Relaxed point defects in LiP3H2 (Pna21)

Each is one defect in a periodic cell, named by the atoms that it adds and removes. Nearby atoms may have rearranged, and its site needn't be the most stable one. Unless it was free, the lattice is the bulk crystal's, which may come from another functional.

Li in place of one P atom (H32Li17P47, charge -1, atomic moments summing to 0.5 μB), loosely relaxed in r2SCAN:
96
Lattice="-7.8305 0 9.811 -7.8305 0 -9.811 -7.8305 -10.5186 0" pbc="T T T"
Li -10.81 -2.315 -8.112
Li -6.843 -0.154 -8.087
H -13.166 -7.103 -6.076
H -9.173 -0.737 -6.053
H -15.538 -8.574 -5.891
H -9.241 -5.967 -5.909
H -7.968 -3.579 -5.933
P -6.116 -1.006 -5.77
P -13.923 -5.966 -5.662
H -11.537 -4.502 -5.734
P -10.026 -7.12 -5.599
P -10.064 -1.776 -5.645
P -12.391 -10.246 -4.847
P -16.19 -8.183 -4.69
P -8.526 -3.076 -4.729
P -12.268 -4.938 -4.597
P -6.996 -1.788 -3.921
P -14.827 -6.746 -3.827
P -10.84 -0.961 -3.767
P -10.997 -6.47 -3.734
Li -13.139 -8.444 -3.164
Li -8.894 -5.157 -3.157
Li -16.636 -5.098 -3.097
Li -12.644 -2.76 -3.144
Li -4.847 -2.808 -3.142
Li -15.975 -10.225 -2.959
H -14.23 -9.628 -2.302
H -18.074 -8.598 -1.076
H -10.281 -8.478 -1.102
H -14.269 -4.54 -1.108
H -6.418 -4.544 -1.112
H -10.389 -3.333 -1.114
H -15.661 -1.786 -0.989
H -3.983 -0.605 -1.037
H -7.856 -7.049 -0.899
H -11.803 -6.087 -0.871
H -7.844 -1.783 -0.928
H -11.782 -0.81 -0.931
P -21.267 -8.679 -0.753
P -17.313 -9.747 -0.705
P -9.541 -9.641 -0.729
P -17.363 -4.391 -0.719
P -9.565 -4.437 -0.741
P -13.44 -3.44 -0.735
P -5.602 -3.431 -0.748
Li -14.291 -9.381 -0.556
H -16.112 -6.947 -0.566
P -7.203 -2.265 0.245
P -15.036 -2.222 0.209
P -3.396 -0.222 0.204
P -7.2 -7.517 0.27
P -18.936 -5.575 0.305
P -11.152 -5.607 0.294
P -11.136 -0.359 0.251
P -15.256 -7.358 0.497
P -20.369 -9.454 1.088
P -8.621 -8.912 1.125
P -12.57 -4.199 1.133
P -4.707 -4.164 1.117
P -8.636 -3.655 1.092
P -16.49 -3.545 1.107
P -12.543 -9.385 1.168
P -16.429 -9.064 1.192
Li -6.827 -5.376 1.743
Li -18.527 -7.761 1.776
Li -10.775 -7.749 1.804
Li -10.769 -2.463 1.76
Li -14.769 -5.316 1.869
Li -6.758 -0.221 1.859
H -13.087 -2.077 3.645
H -19.551 -9.895 3.764
H -13.161 -7.136 3.788
H -9.246 -5.918 3.797
H -9.163 -0.765 3.762
H -5.258 -1.962 3.877
H -11.766 -9.698 3.989
H -15.557 -8.689 4.012
H -11.665 -4.442 4.057
H -7.76 -3.488 4.06
P -10.017 -7.062 4.165
P -13.944 -6.022 4.217
P -10.003 -1.849 4.162
P -6.089 -0.855 4.229
P -12.335 -10.164 5.208
P -16.218 -8.252 5.19
P -12.309 -4.919 5.231
P -8.432 -3.003 5.213
P -10.9 -6.345 6.041
P -10.954 -1.028 5.953
P -14.836 -6.827 6.058
P -7.017 -1.601 6.071
Li -16.662 -10.349 6.679
Li -12.708 -8.059 6.661
H -14.269 -9.777 8.679
H -10.384 -3.314 8.697
H -11.752 -6.053 8.944

Li in place of one H atom (H31Li17P48, charge +2), loosely relaxed in r2SCAN:
96
Lattice="-7.8305 0 9.811 -7.8305 0 -9.811 -7.8305 -10.5186 0" pbc="T T T"
Li -6.811 -0.137 -8.12
Li -10.807 -2.421 -8.046
H -15.573 -8.504 -5.981
H -13.124 -7.175 -5.988
H -9.286 -0.68 -5.946
H -11.652 -4.445 -5.805
H -7.838 -3.421 -5.756
P -6.102 -0.813 -5.71
P -9.951 -7.064 -5.646
P -13.921 -6.045 -5.614
P -10.096 -1.802 -5.574
P -16.247 -8.155 -4.781
P -12.327 -10.197 -4.692
P -12.3 -4.907 -4.628
P -8.479 -2.958 -4.578
P -14.85 -6.827 -3.781
P -10.892 -6.336 -3.798
P -6.994 -1.552 -3.849
Li -16.778 -10.322 -3.659
P -11.013 -1.073 -3.712
Li -12.731 -8.052 -3.399
Li -16.637 -5.065 -3.136
Li -8.798 -5.117 -3.083
Li -12.768 -2.842 -3.128
Li -4.86 -2.809 -3.139
Li -7.004 -0.301 -1.71
H -17.905 -8.531 -1.266
H -22.033 -9.88 -1.11
H -10.418 -8.51 -1.064
H -6.41 -4.633 -1.131
H -14.294 -4.506 -1.099
H -10.342 -3.325 -1.069
P -17.244 -9.752 -0.964
H -15.616 -7.04 -1.035
H -7.943 -2.03 -0.96
H -15.685 -1.761 -0.968
H -11.656 -0.824 -0.979
H -7.826 -7.102 -0.918
H -11.849 -6.023 -0.921
H -4.177 -0.616 -0.866
P -21.253 -8.735 -0.765
P -9.623 -9.647 -0.73
P -9.561 -4.467 -0.709
P -17.337 -4.387 -0.726
P -5.603 -3.519 -0.746
P -13.46 -3.406 -0.731
P -13.944 -8.995 -0.184
P -7.234 -2.385 0.233
P -15.048 -2.199 0.223
P -11.005 -0.33 0.181
P -7.198 -7.584 0.261
P -15.092 -7.199 0.276
P -18.904 -5.597 0.257
P -11.197 -5.597 0.267
P -3.394 -0.293 0.276
P -16.042 -9.102 0.79
P -20.255 -9.481 1.049
P -8.657 -8.943 1.114
P -12.575 -4.162 1.127
P -4.706 -4.244 1.119
P -16.491 -3.545 1.117
P -8.646 -3.742 1.155
P -12.537 -9.423 1.366
Li -10.716 -7.608 1.787
Li -6.83 -5.479 1.768
Li -10.746 -2.466 1.772
Li -18.823 -7.588 1.896
Li -6.68 -0.408 1.853
Li -14.726 -5.168 1.952
H -13.134 -7.141 3.81
H -16.962 -5.947 3.822
H -9.216 -5.8 3.837
H -13.144 -1.951 3.758
H -9.202 -0.709 3.817
H -19.496 -9.736 3.95
H -5.286 -1.945 3.899
H -15.524 -8.691 4.027
H -11.685 -4.414 4.039
H -7.768 -3.435 4.009
H -11.722 -9.739 4.061
P -10.026 -6.935 4.147
P -13.942 -6.036 4.218
P -10.03 -1.82 4.168
P -6.14 -0.853 4.253
P -12.4 -10.164 5.234
P -16.206 -8.243 5.19
P -12.336 -4.882 5.211
P -8.449 -2.999 5.176
P -10.917 -6.295 6.043
P -10.934 -1.057 6.017
P -14.831 -6.818 6.062
P -7.059 -1.61 6.086
Li -16.661 -10.344 6.693
Li -12.716 -8.025 6.665
H -10.369 -3.327 8.671
H -11.713 -6.071 8.893

Li in place of one H atom (H31Li17P48, charge +1, atomic moments summing to 0.5 μB), loosely relaxed in r2SCAN:
96
Lattice="-7.8305 0 9.811 -7.8305 0 -9.811 -7.8305 -10.5186 0" pbc="T T T"
Li -6.807 -0.158 -8.095
Li -10.748 -2.479 -8.026
H -13.122 -7.173 -5.979
H -9.226 -5.938 -5.981
H -15.612 -8.564 -5.907
H -9.254 -0.669 -5.947
H -11.665 -4.452 -5.772
H -7.773 -3.388 -5.684
P -10.027 -7.063 -5.619
P -13.931 -6.056 -5.608
P -10.059 -1.796 -5.588
P -6.121 -0.744 -5.632
P -16.27 -8.156 -4.717
P -12.329 -10.133 -4.632
P -12.327 -4.907 -4.601
P -8.458 -2.917 -4.534
P -14.854 -6.823 -3.766
P -10.927 -6.328 -3.754
P -7.024 -1.477 -3.769
P -11.034 -1.042 -3.77
Li -16.83 -10.266 -3.468
Li -12.749 -8.075 -3.133
Li -16.642 -5.065 -3.123
Li -8.816 -5.103 -3.088
Li -12.778 -2.815 -3.134
Li -4.88 -2.767 -3.133
Li -7.049 -0.193 -1.559
H -17.998 -8.699 -1.344
H -22.079 -9.836 -1.124
H -10.344 -8.612 -1.121
H -14.283 -4.555 -1.088
H -6.409 -4.579 -1.117
H -10.331 -3.305 -1.06
H -7.926 -2.011 -0.959
H -11.733 -0.816 -1.009
H -3.938 -0.757 -0.979
H -15.613 -7.062 -0.881
H -7.815 -7.078 -0.917
H -11.777 -6.061 -0.898
H -15.714 -1.826 -0.913
P -17.255 -9.785 -0.788
P -21.249 -8.729 -0.768
P -9.494 -9.696 -0.746
P -13.47 -8.766 -0.668
P -17.353 -4.44 -0.705
P -9.532 -4.433 -0.699
P -5.594 -3.474 -0.723
P -13.462 -3.444 -0.727
P -7.22 -2.322 0.246
P -11.084 -0.39 0.179
P -3.251 -0.392 0.211
P -7.172 -7.553 0.256
P -15.014 -7.544 0.314
P -18.947 -5.616 0.284
P -11.143 -5.59 0.282
P -15.055 -2.27 0.265
P -20.307 -9.503 1.061
P -12.47 -9.437 1.068
P -16.487 -8.931 1.093
P -8.616 -8.93 1.113
P -12.567 -4.199 1.13
P -4.71 -4.219 1.137
P -16.461 -3.665 1.143
P -8.626 -3.696 1.162
Li -18.595 -7.715 1.782
Li -10.677 -7.626 1.786
Li -14.688 -5.403 1.798
Li -6.822 -5.448 1.785
Li -10.771 -2.458 1.753
Li -6.896 -0.141 1.756
H -13.139 -7.128 3.812
H -9.212 -5.824 3.835
H -13.178 -1.893 3.837
H -5.298 -1.936 3.761
H -9.232 -0.702 3.781
H -19.52 -9.664 4.002
H -11.696 -9.733 3.96
H -15.582 -8.66 3.998
H -11.713 -4.393 4.022
H -7.822 -3.448 3.973
P -6.135 -0.836 4.115
P -10.034 -6.945 4.161
P -13.963 -6.026 4.196
P -10.06 -1.803 4.158
P -12.402 -10.151 5.119
P -16.245 -8.222 5.175
P -12.368 -4.859 5.193
P -8.462 -2.979 5.15
P -14.852 -6.808 6.041
P -10.945 -6.265 6.036
P -7.034 -1.58 5.974
P -10.929 -1.032 6.02
Li -16.62 -10.339 6.638
Li -12.733 -8.033 6.634
H -10.349 -3.34 8.723
H -11.769 -6.075 8.92

P in place of one Li atom (H32Li15P49, charge +2), loosely relaxed in r2SCAN:
96
Lattice="-7.8305 0 9.811 -7.8305 0 -9.811 -7.8305 -10.5186 0" pbc="T T T"
Li -6.975 -0.082 -8.074
Li -10.694 -2.352 -7.949
H -9.183 -0.657 -5.992
H -13.129 -6.777 -5.937
H -9.255 -5.844 -5.932
H -15.4 -8.462 -5.764
H -7.796 -3.385 -5.783
P -6.158 -0.748 -5.651
P -10.041 -6.983 -5.58
P -10.026 -1.737 -5.581
H -11.496 -4.228 -5.47
P -13.867 -5.662 -5.441
P -12.395 -10.062 -4.689
P -16.104 -8.051 -4.6
P -8.435 -2.925 -4.601
P -12.191 -4.745 -4.343
P -7.013 -1.512 -3.775
P -10.92 -0.898 -3.771
P -14.796 -6.595 -3.673
P -10.883 -6.332 -3.656
Li -4.846 -2.713 -3.362
Li -16.593 -10.217 -3.185
Li -8.799 -5.075 -3.191
Li -12.762 -7.983 -3.131
Li -16.673 -4.957 -3.081
Li -12.701 -2.628 -3
H -6.558 -4.69 -1.585
H -7.793 -6.983 -1.392
H -10.502 -8.585 -1.253
H -19.38 -6.408 -1.165
H -14.273 -9.87 -1.141
H -18.115 -8.654 -1.108
H -14.33 -4.552 -1.101
P -5.715 -3.679 -1.033
H -11.823 -0.84 -0.956
H -3.845 -0.835 -0.97
P -9.577 -9.601 -0.871
P -21.171 -8.682 -0.908
H -15.756 -7.187 -0.878
H -15.907 -1.918 -0.852
H -11.931 -6.14 -0.782
H -8.132 -2.363 -0.768
P -17.352 -9.793 -0.707
P -13.476 -8.756 -0.739
H -10.009 -3.487 -0.654
P -13.571 -3.415 -0.692
P -9.533 -4.821 -0.582
P -17.5 -4.482 -0.619
P -7.258 -7.532 -0.193
P -18.95 -5.984 0.12
P -7.172 -2.639 0.24
P -11.203 -0.366 0.23
P -3.233 -0.342 0.213
P -15.082 -7.627 0.294
P -15.219 -2.317 0.325
P -11.324 -5.701 0.425
P -4.978 -4.723 0.758
P -8.674 -8.688 0.92
P -20.47 -9.463 1.027
P -12.553 -9.566 1.086
P -16.468 -9.062 1.161
P -8.268 -4.376 1.209
P -12.668 -4.186 1.161
P -16.579 -3.769 1.229
P -6.704 -6.024 1.362
Li -14.753 -5.498 1.774
Li -6.837 -0.273 1.761
Li -18.584 -7.889 1.905
Li -10.896 -7.744 1.908
Li -11.224 -2.296 1.988
H -13.095 -7.165 3.775
H -9.155 -5.848 3.768
H -5.262 -1.958 3.847
H -13.166 -1.857 3.776
H -9.162 -0.603 3.78
H -11.688 -9.732 3.874
H -19.59 -9.603 3.938
H -15.603 -8.598 3.948
H -11.65 -4.439 3.893
P -13.912 -6.044 4.125
H -7.819 -3.423 4.065
P -9.917 -6.987 4.167
P -10 -1.696 4.153
P -6.098 -0.841 4.157
P -12.349 -10.109 5.073
P -16.238 -8.17 5.144
P -12.305 -4.858 5.081
P -8.463 -2.891 5.213
P -14.803 -6.776 5.984
P -10.886 -6.227 5.98
P -7.01 -1.512 6.032
P -10.949 -0.921 5.97
Li -12.655 -7.994 6.464
Li -16.619 -10.273 6.575
H -14.223 -9.724 8.475
H -10.612 -3.449 8.905

P in place of one Li atom (H32Li15P49, charge -2), loosely relaxed in r2SCAN:
96
Lattice="-7.8305 0 9.811 -7.8305 0 -9.811 -7.8305 -10.5186 0" pbc="T T T"
Li -10.767 -2.431 -8.086
Li -6.825 -0.081 -8.011
H -13.241 -7.161 -5.955
H -7.778 -3.387 -5.983
H -9.206 -0.694 -6.028
H -11.758 -4.462 -5.767
P -10.04 -7.121 -5.692
P -10.034 -1.801 -5.668
H -15.546 -8.764 -5.604
P -6.093 -0.814 -5.613
P -14.03 -6.044 -5.532
P -8.423 -3.025 -4.771
P -12.362 -4.95 -4.579
P -12.353 -10.212 -4.518
P -16.191 -8.301 -4.425
P -10.881 -6.356 -3.821
P -7.002 -1.696 -3.824
P -10.9 -1.071 -3.79
P -14.794 -6.86 -3.621
Li -8.741 -5.136 -3.319
Li -16.611 -5.02 -3.213
Li -12.788 -2.749 -3.215
Li -16.593 -10.462 -3.07
Li -12.673 -8.063 -3.091
Li -4.94 -2.966 -3.025
H -10.521 -3.111 -1.625
H -11.986 -5.625 -1.384
H -22.071 -10.036 -1.158
H -14.362 -4.337 -1.224
P -9.667 -4.15 -1.158
H -18.13 -8.766 -1.09
H -10.27 -8.511 -1.108
H -14.128 -9.801 -1.003
H -7.713 -7.073 -0.991
H -7.435 -1.606 -1.046
P -21.261 -8.896 -0.866
H -15.723 -7.127 -0.9
P -13.513 -3.275 -0.788
H -15.76 -1.671 -0.846
H -3.95 -0.653 -0.812
P -9.473 -9.625 -0.703
P -13.382 -8.632 -0.657
P -17.319 -4.428 -0.74
H -11.683 -1.01 -0.722
P -17.313 -9.85 -0.647
H -6.666 -4.73 -0.609
P -5.677 -3.695 -0.571
P -11.2 -5.457 -0.202
P -7.003 -7.531 0.153
P -7.053 -2.171 0.198
P -15.063 -7.54 0.287
P -18.877 -5.597 0.339
P -15.08 -2.165 0.299
P -3.255 -0.213 0.346
P -11.103 -0.41 0.426
P -8.997 -3.216 0.721
P -12.54 -4.182 0.947
P -20.373 -9.469 1.049
P -8.494 -8.824 1.078
P -16.449 -3.631 1.115
P -12.436 -9.271 1.215
P -16.416 -8.991 1.162
P -4.648 -4.269 1.264
Li -10.366 -7.207 1.591
Li -18.588 -7.755 1.72
Li -14.627 -5.398 1.696
P -8.566 -5.066 1.651
Li -6.689 -0.125 1.839
Li -10.952 -2.45 1.996
H -8.264 -4.43 2.886
H -13.051 -7.229 3.716
H -17.042 -6.03 3.714
H -13.087 -1.896 3.783
H -5.298 -2.001 3.885
H -9.37 -0.729 3.908
H -11.665 -9.762 3.971
H -15.656 -8.806 3.953
H -9.145 -6.073 4.036
H -19.478 -9.763 4.143
P -13.875 -6.131 4.105
H -11.598 -4.517 4.07
P -6.108 -0.878 4.231
P -9.975 -7.185 4.346
P -10.025 -1.928 4.321
P -8.325 -3.073 5.04
P -16.279 -8.299 5.123
P -12.321 -10.195 5.154
P -12.311 -4.991 5.202
P -14.816 -6.916 5.929
P -10.942 -6.375 6.146
P -7.103 -1.582 6.058
P -10.998 -1.158 6.139
Li -12.712 -8.143 6.642
Li -16.69 -10.415 6.691
H -10.336 -3.342 8.696
H -11.718 -6.092 9.002

P in place of one Li atom (H32Li15P49, charge +1, atomic moments summing to 0.5 μB), loosely relaxed in r2SCAN:
96
Lattice="-7.8305 0 9.811 -7.8305 0 -9.811 -7.8305 -10.5186 0" pbc="T T T"
Li -6.915 -0.165 -8.094
Li -10.75 -2.393 -7.953
H -9.278 -5.884 -5.953
H -9.207 -0.707 -6.013
H -13.18 -6.804 -5.877
H -7.822 -3.438 -5.774
H -15.383 -8.464 -5.727
P -6.16 -0.784 -5.664
P -10.054 -7.025 -5.584
P -10.046 -1.781 -5.583
P -13.896 -5.679 -5.374
H -11.524 -4.261 -5.433
P -12.419 -10.087 -4.68
P -16.113 -8.065 -4.575
P -8.452 -2.962 -4.594
P -12.192 -4.792 -4.295
P -7.027 -1.538 -3.792
P -10.932 -0.924 -3.778
P -14.813 -6.628 -3.605
P -10.856 -6.372 -3.643
Li -4.87 -2.752 -3.305
Li -16.594 -10.237 -3.197
Li -12.754 -8.004 -3.124
Li -8.783 -5.104 -3.126
Li -16.709 -4.982 -3.042
Li -12.716 -2.65 -2.988
H -6.709 -4.591 -1.518
H -7.698 -7.118 -1.339
H -10.41 -8.592 -1.206
H -14.216 -9.848 -1.082
H -18.138 -8.687 -1.126
H -19.514 -6.38 -1.11
H -14.305 -4.573 -1.078
P -5.798 -3.623 -1.004
H -10.236 -3.337 -0.985
H -8.046 -2.032 -0.99
H -11.657 -0.95 -0.963
P -21.115 -8.824 -0.905
H -15.683 -7.133 -0.901
H -15.929 -1.941 -0.856
H -3.878 -0.797 -0.921
P -9.523 -9.648 -0.837
H -11.873 -6.065 -0.841
P -17.297 -9.771 -0.728
P -13.422 -8.72 -0.713
P -9.565 -4.546 -0.652
P -13.583 -3.414 -0.665
P -17.587 -4.484 -0.614
P -7.135 -7.6 -0.125
P -7.244 -2.375 0.134
P -19.075 -5.925 0.161
P -11.067 -0.449 0.226
P -15.039 -7.575 0.285
P -11.246 -5.602 0.346
P -15.255 -2.342 0.329
P -3.227 -0.327 0.251
P -5.142 -4.72 0.799
P -20.387 -9.601 1.016
P -8.574 -8.791 0.957
P -12.491 -9.483 1.127
P -16.449 -8.99 1.135
P -12.639 -4.167 1.172
P -16.618 -3.793 1.223
P -8.57 -3.783 1.156
P -6.768 -6.083 1.393
Li -6.807 -0.209 1.717
Li -10.728 -7.669 1.812
Li -14.733 -5.47 1.768
Li -10.808 -2.484 1.841
Li -18.628 -7.882 1.868
H -13.104 -7.166 3.747
H -9.114 -5.836 3.812
H -5.283 -1.971 3.822
H -13.158 -1.882 3.771
H -9.192 -0.643 3.801
H -11.69 -9.75 3.868
H -15.604 -8.622 3.936
H -11.663 -4.441 3.903
H -19.609 -9.624 3.951
P -13.92 -6.054 4.12
H -7.85 -3.465 4.1
P -6.111 -0.85 4.141
P -9.895 -6.977 4.167
P -10.031 -1.733 4.185
P -12.354 -10.129 5.064
P -16.234 -8.196 5.134
P -12.317 -4.87 5.087
P -8.482 -2.91 5.243
P -14.801 -6.804 5.977
P -10.9 -6.25 5.973
P -7.011 -1.526 6.023
P -10.977 -0.94 5.994
Li -12.658 -8.032 6.491
Li -16.632 -10.294 6.578
H -14.191 -9.851 8.496
H -10.671 -3.42 8.929

P in place of one Li atom (H32Li15P49, charge -1, atomic moments summing to 0.5 μB), loosely relaxed in r2SCAN:
96
Lattice="-7.8305 0 9.811 -7.8305 0 -9.811 -7.8305 -10.5186 0" pbc="T T T"
Li -6.858 -0.186 -8.077
Li -10.861 -2.495 -8.015
H -9.231 -0.768 -6.051
H -13.163 -7.147 -5.9
H -7.786 -3.465 -5.874
H -15.531 -8.652 -5.744
H -11.676 -4.429 -5.664
P -6.107 -0.83 -5.683
P -10.047 -7.11 -5.629
P -10.048 -1.86 -5.629
P -13.941 -6.021 -5.49
P -8.42 -3.026 -4.682
P -12.381 -10.161 -4.642
P -16.21 -8.229 -4.57
P -12.307 -4.929 -4.492
P -6.998 -1.625 -3.846
P -10.896 -1.063 -3.773
P -14.836 -6.835 -3.651
P -10.864 -6.366 -3.731
Li -16.603 -10.363 -3.167
Li -8.731 -5.156 -3.224
Li -16.658 -5.006 -3.167
Li -4.868 -2.832 -3.182
Li -12.713 -8.073 -3.143
Li -12.783 -2.734 -3.133
H -10.422 -3.341 -1.376
H -22.086 -10.065 -1.209
H -7.713 -1.557 -1.207
H -14.2 -9.784 -1.067
H -18.189 -8.658 -1.131
H -10.345 -8.618 -1.099
H -7.789 -7.204 -1.061
H -14.267 -4.558 -1.096
H -6.619 -4.459 -1.138
P -21.284 -8.93 -0.88
H -15.675 -7.061 -0.916
H -11.75 -6.032 -0.91
P -9.564 -4.371 -0.898
H -15.773 -1.859 -0.894
H -11.643 -0.962 -0.891
H -3.985 -0.763 -0.85
P -5.691 -3.442 -0.761
P -17.328 -9.723 -0.732
P -9.526 -9.721 -0.707
P -13.405 -8.657 -0.693
P -17.479 -4.488 -0.676
P -13.495 -3.419 -0.716
P -7.159 -2.005 0.02
P -7.082 -7.612 0.105
P -11.09 -5.537 0.247
P -15.041 -7.512 0.27
P -19.13 -5.606 0.341
P -15.131 -2.306 0.291
P -11.062 -0.41 0.28
P -3.31 -0.324 0.319
P -8.782 -3.241 0.83
P -20.386 -9.565 1.015
P -16.467 -8.908 1.116
P -8.542 -8.909 1.067
P -12.535 -4.174 1.11
P -12.508 -9.388 1.173
P -4.975 -4.21 1.155
P -16.537 -3.716 1.153
Li -14.673 -5.415 1.749
Li -18.676 -7.757 1.756
Li -10.618 -7.659 1.764
P -7.626 -4.74 1.879
Li -6.802 -0.095 1.857
Li -10.874 -2.369 1.957
H -7.563 -3.845 3.001
H -13.079 -7.201 3.723
H -17.069 -6.004 3.779
H -13.097 -1.923 3.756
H -9.181 -5.957 3.877
H -5.313 -2.019 3.901
H -9.259 -0.725 3.875
H -11.641 -9.785 3.956
H -19.527 -9.729 4.001
H -15.65 -8.777 3.969
H -11.659 -4.475 4.004
P -13.914 -6.112 4.117
P -9.986 -7.082 4.229
P -6.104 -0.881 4.239
P -9.977 -1.882 4.307
P -12.307 -10.195 5.142
P -16.265 -8.287 5.15
P -12.337 -4.945 5.159
P -8.341 -3.04 5.16
P -14.805 -6.903 5.956
P -10.939 -6.331 6.055
P -7.076 -1.542 6.096
P -10.989 -1.043 6.06
Li -12.691 -8.13 6.619
Li -16.675 -10.38 6.684
H -10.428 -3.358 8.745
H -11.918 -6.07 8.962

P in place of one H atom (H31Li16P49, charge +2), loosely relaxed in r2SCAN:
96
Lattice="-7.8305 0 9.811 -7.8305 0 -9.811 -7.8305 -10.5186 0" pbc="T T T"
Li -10.91 -2.439 -8.064
Li -6.795 -0.226 -8.142
H -15.563 -8.45 -5.966
H -9.221 -5.965 -5.979
H -7.964 -3.507 -5.995
H -9.291 -0.704 -6.043
H -13.134 -7.16 -5.945
H -11.674 -4.444 -5.791
P -6.104 -0.948 -5.78
P -10.128 -1.806 -5.664
P -10.039 -7.074 -5.597
P -13.945 -6.032 -5.597
P -12.397 -10.237 -4.76
P -16.236 -8.153 -4.751
P -8.534 -3.063 -4.773
P -12.333 -4.88 -4.611
P -7.052 -1.714 -3.954
Li -16.632 -10.437 -3.822
P -14.879 -6.786 -3.758
P -10.957 -6.323 -3.755
P -10.968 -1.044 -3.78
Li -12.77 -8.074 -3.423
Li -16.673 -5.064 -3.104
Li -8.853 -5.094 -3.128
Li -12.755 -2.786 -3.129
Li -4.954 -2.812 -3.08
H -17.093 -8.802 -1.405
H -3.874 -0.883 -1.295
P -14.528 -10.163 -1.24
H -21.988 -10.114 -1.136
H -6.496 -4.593 -1.063
H -14.307 -4.512 -1.096
H -11.027 -0.773 -1.114
H -10.541 -8.466 -0.987
H -7.7 -7.247 -0.973
H -10.315 -3.35 -1.007
H -15.755 -1.765 -1.021
P -21.198 -8.96 -0.863
P -13.588 -8.249 -0.866
H -11.991 -6.019 -0.909
P -9.729 -9.607 -0.716
P -9.613 -4.555 -0.695
P -17.434 -4.398 -0.741
P -13.505 -3.38 -0.747
H -8.094 -2.056 -0.705
H -15.876 -6.774 -0.617
P -5.726 -3.468 -0.64
P -16.674 -9.68 -0.366
P -3.504 -0.441 0.001
P -7.097 -7.756 0.208
P -15.129 -2.199 0.178
P -10.706 -0.442 0.231
P -18.997 -5.611 0.255
P -11.315 -5.584 0.259
P -15.042 -7.13 0.479
P -7.393 -2.479 0.457
P -13.221 -9.86 0.559
P -20.082 -9.64 0.908
P -8.648 -9.001 1.1
P -12.616 -4.088 1.129
P -16.575 -3.532 1.078
P -4.769 -4.265 1.167
P -8.72 -3.996 1.229
P -16.289 -8.618 1.414
Li -18.652 -7.652 1.797
Li -10.431 -7.391 1.779
Li -6.809 -5.618 1.753
Li -10.717 -2.589 1.847
Li -14.738 -5.077 1.998
Li -7.214 -0.336 2.07
H -13.074 -2.034 3.685
H -13.175 -7.13 3.827
H -9.202 -0.711 3.832
H -19.535 -9.81 3.887
H -9.224 -5.794 3.908
H -5.317 -1.985 3.91
H -11.712 -9.757 3.953
H -15.598 -8.705 4.109
H -11.708 -4.412 4.098
H -7.74 -3.438 4.075
P -10.032 -6.936 4.201
P -13.974 -6.023 4.247
P -10.017 -1.836 4.187
P -6.127 -0.859 4.242
P -12.365 -10.149 5.153
P -8.431 -2.978 5.228
P -16.276 -8.217 5.256
P -12.366 -4.889 5.264
P -10.984 -1.066 5.991
P -14.868 -6.802 6.092
P -10.95 -6.316 6.082
P -7.058 -1.543 6.1
Li -12.749 -8.058 6.61
Li -16.734 -10.32 6.681
H -10.465 -3.342 8.644
H -11.826 -6.052 8.888

P in place of one H atom (H31Li16P49, charge -2), loosely relaxed in r2SCAN:
96
Lattice="-7.8305 0 9.811 -7.8305 0 -9.811 -7.8305 -10.5186 0" pbc="T T T"
Li -10.81 -2.404 -8.096
Li -6.91 -0.154 -8.081
H -9.232 -0.79 -6.089
H -13.186 -7.149 -6.015
H -9.251 -5.97 -5.964
H -7.994 -3.602 -5.989
P -6.175 -0.988 -5.761
H -15.597 -8.649 -5.732
H -11.612 -4.493 -5.749
P -10.111 -1.835 -5.677
P -10.047 -7.109 -5.627
P -13.957 -6.014 -5.616
P -12.411 -10.196 -4.919
P -8.553 -3.118 -4.777
P -12.305 -4.942 -4.594
P -16.229 -8.186 -4.547
P -7.076 -1.799 -3.933
P -10.973 -6.435 -3.755
P -10.889 -1.012 -3.805
P -14.81 -6.769 -3.741
Li -8.871 -5.161 -3.164
Li -12.707 -2.75 -3.177
Li -12.883 -8.327 -3.127
Li -16.622 -5.054 -3.13
Li -4.904 -2.652 -3.049
Li -16.167 -10.351 -2.88
P -13.828 -10.212 -1.682
H -14.284 -4.543 -1.152
H -18.223 -8.623 -1.073
H -10.422 -8.61 -1.097
H -6.443 -4.654 -1.086
H -10.349 -3.377 -1.13
H -7.824 -7.012 -0.96
H -7.954 -1.964 -0.962
H -15.741 -1.822 -0.959
H -11.853 -0.846 -0.897
P -21.272 -8.689 -0.784
H -11.848 -6.212 -0.793
P -5.652 -3.509 -0.766
P -13.472 -3.437 -0.763
H -4.323 -0.417 -0.76
P -17.41 -9.745 -0.715
P -9.582 -9.694 -0.697
H -15.714 -7.098 -0.744
P -17.379 -4.454 -0.727
P -9.573 -4.51 -0.734
P -13.323 -8.499 -0.591
P -7.184 -7.495 0.21
P -15.081 -2.264 0.217
P -7.266 -2.347 0.214
P -18.971 -5.617 0.294
P -11.173 -5.614 0.309
P -11.195 -0.371 0.268
P -15.072 -7.591 0.424
P -3.352 -0.265 0.414
P -20.442 -9.467 1.087
P -8.618 -8.856 1.087
P -12.593 -4.195 1.104
P -4.735 -4.206 1.112
P -8.66 -3.764 1.11
P -16.491 -3.648 1.105
P -16.509 -9.055 1.162
Li -6.659 -0.075 1.188
P -12.39 -9.269 1.338
Li -18.586 -7.788 1.777
Li -14.714 -5.426 1.784
Li -6.834 -5.437 1.758
Li -10.753 -2.487 1.759
Li -10.645 -7.607 1.858
H -19.574 -10.095 3.633
H -13.136 -2.056 3.674
H -5.384 -1.812 3.714
H -9.201 -0.72 3.725
H -13.082 -7.095 3.796
H -9.17 -5.891 3.915
H -11.714 -9.654 4.007
H -15.604 -8.729 3.988
H -7.791 -3.424 4.016
H -11.688 -4.374 4.095
P -10.036 -1.798 4.15
P -9.99 -7.01 4.249
P -13.928 -6.017 4.195
P -6.162 -0.696 4.151
P -12.338 -10.15 5.184
P -16.245 -8.249 5.16
P -8.441 -2.936 5.181
P -12.349 -4.86 5.255
P -11.001 -0.973 5.946
P -14.836 -6.846 6.017
P -7.017 -1.535 6.011
P -10.931 -6.272 6.088
Li -12.696 -8.057 6.648
Li -16.707 -10.331 6.689
H -14.288 -9.769 8.633
H -10.389 -3.365 8.699
H -11.782 -6.104 8.936
